Relaxed structures: Fm-3m ScS(100) on Fm-3m HfB12(100)

2 cells of ScS(100) on 1 of HfB12(100), with [010] along [011]; the film is strained by +0.0% and +0.0% in the plane and +0.2% along its normal. The learned potential PET-MAD placed the film on the substrate, for up to three pairs of terminations. DFT then relaxed up to 6 Å on each side of the interface, with the rest of the substrate held and the rest of the film rigid, and the same atoms of each slab alone.

The interface (36 B, 3 Hf, 10 S and 10 Sc atoms), relaxed in r2SCAN+rVV10:
59
Lattice="5.2068 0 0 0 5.2068 0 0 0 35.84" pbc="T T F"
B 4.933 1.516 6.648
B 3.691 0.273 6.652
B 2.062 0.059 6.918
B 5.146 3.142 6.92
Hf 2.689 2.523 7.184
B 1.004 4.203 7.793
B 0.925 0.887 7.887
B 4.324 4.284 7.891
B 4.389 0.821 8.144
B 1.727 1.683 9.197
B 1.737 3.471 9.161
B 3.525 3.482 9.198
B 3.52 1.689 9.303
Hf 5.205 0.003 10.494
B 2.566 0.817 10.486
B 0.858 2.616 10.454
B 4.39 2.641 10.485
B 2.59 4.35 10.455
B 1.719 1.719 11.726
B 3.487 1.719 11.726
B 1.719 3.487 11.726
B 3.487 3.487 11.726
B 4.306 0.897 12.925
B 0.905 4.298 12.941
B 4.341 4.342 12.925
B 0.879 0.88 12.953
Hf 2.616 2.627 13.906
B 3.469 0.05 14.213
B 5.107 1.767 14.193
B 0.029 3.46 14.211
B 1.777 5.126 14.193
B 1.04 1.044 15.281
B 4.205 4.207 15.426
B 4.552 0.698 15.662
B 0.698 4.552 15.658
B 2.035 2.04 16.227
B 3.224 3.229 16.411
B 3.611 1.604 16.825
B 1.599 3.613 16.825
Sc 0.835 0.842 17.749
S 3.444 0.824 18.71
S 0.816 3.45 18.712
Sc 3.446 3.454 18.737
S 0.941 0.947 21.306
Sc 3.549 0.969 21.336
Sc 0.961 3.556 21.336
S 3.553 3.561 21.337
Sc 0.936 0.944 23.938
S 3.539 0.944 23.938
S 0.936 3.547 23.938
Sc 3.539 3.547 23.938
S 0.933 0.938 26.48
S 3.536 3.541 26.48
Sc 3.538 0.938 26.563
Sc 0.934 3.542 26.563
Sc 0.932 0.94 28.942
Sc 3.536 3.544 28.942
S 3.536 0.94 29.247
S 0.932 3.543 29.247

The strained slab of Fm-3m ScS(100) alone (10 S and 10 Sc atoms), relaxed in r2SCAN+rVV10:
20
Lattice="5.2068 0 0 0 5.2068 0 0 0 24" pbc="T T F"
S 3.565 0.971 6.643
S 0.962 3.575 6.643
Sc 0.962 0.971 6.992
Sc 3.565 3.575 6.992
Sc 3.566 0.971 9.337
Sc 0.963 3.574 9.337
S 0.963 0.971 9.462
S 3.566 3.574 9.462
Sc 0.964 0.974 12.003
S 3.567 0.974 12.003
S 0.964 3.578 12.003
Sc 3.567 3.578 12.003
S 0.961 0.968 14.546
S 3.565 3.572 14.546
Sc 3.566 0.969 14.628
Sc 0.963 3.572 14.628
Sc 0.96 0.971 17.007
Sc 3.564 3.574 17.007
S 3.564 0.97 17.312
S 0.961 3.573 17.312

The interface (36 B, 3 Hf, 10 S and 10 Sc atoms), relaxed in r2SCAN+rVV10:
59
Lattice="5.2068 0 0 0 5.2068 0 0 0 35.84" pbc="T T F"
B 0.997 0.992 6.629
B 4.22 4.213 6.625
B 4.622 0.585 6.723
B 0.588 4.624 6.71
B 1.96 1.957 7.465
B 3.253 3.252 7.464
B 3.636 1.574 7.686
B 1.576 3.632 7.675
B 2.561 0.844 8.875
B 0.848 2.566 8.876
B 4.365 2.642 8.875
B 2.637 4.362 8.875
Hf 0.002 5.203 9.129
B 1.711 1.711 10.143
B 3.48 1.729 10.14
B 1.731 3.478 10.146
B 3.499 3.498 10.14
B 0.884 0.884 11.344
B 4.323 0.884 11.344
B 0.884 4.323 11.344
B 4.323 4.323 11.344
Hf 2.619 2.619 12.482
B 5.164 1.789 12.594
B 5.178 3.472 12.635
B 1.786 5.162 12.597
B 3.469 5.175 12.634
B 0.926 0.931 13.779
B 4.346 0.906 13.884
B 0.9 4.349 13.892
B 4.332 4.335 13.946
B 1.815 1.825 14.905
B 3.566 1.728 15.154
B 1.712 3.574 15.175
B 3.594 3.599 15.308
Hf 0.046 0.061 16.072
B 2.363 1.082 16.329
B 1.067 2.354 16.334
B 4.564 2.505 16.312
B 2.519 4.592 16.29
Sc 2.685 0.272 18.711
Sc 0.181 2.735 18.713
S 0.09 0.142 18.801
S 2.788 2.874 19.056
Sc 0.14 0.222 21.44
S 2.751 0.252 21.456
S 0.161 2.834 21.459
Sc 2.771 2.865 21.509
S 0.155 0.249 24.093
Sc 2.758 0.249 24.093
Sc 0.155 2.852 24.093
S 2.758 2.852 24.093
S 2.755 0.243 26.636
S 0.152 2.846 26.636
Sc 0.153 0.243 26.718
Sc 2.757 2.847 26.718
Sc 2.755 0.246 29.097
Sc 0.151 2.849 29.097
S 0.152 0.245 29.403
S 2.755 2.848 29.403
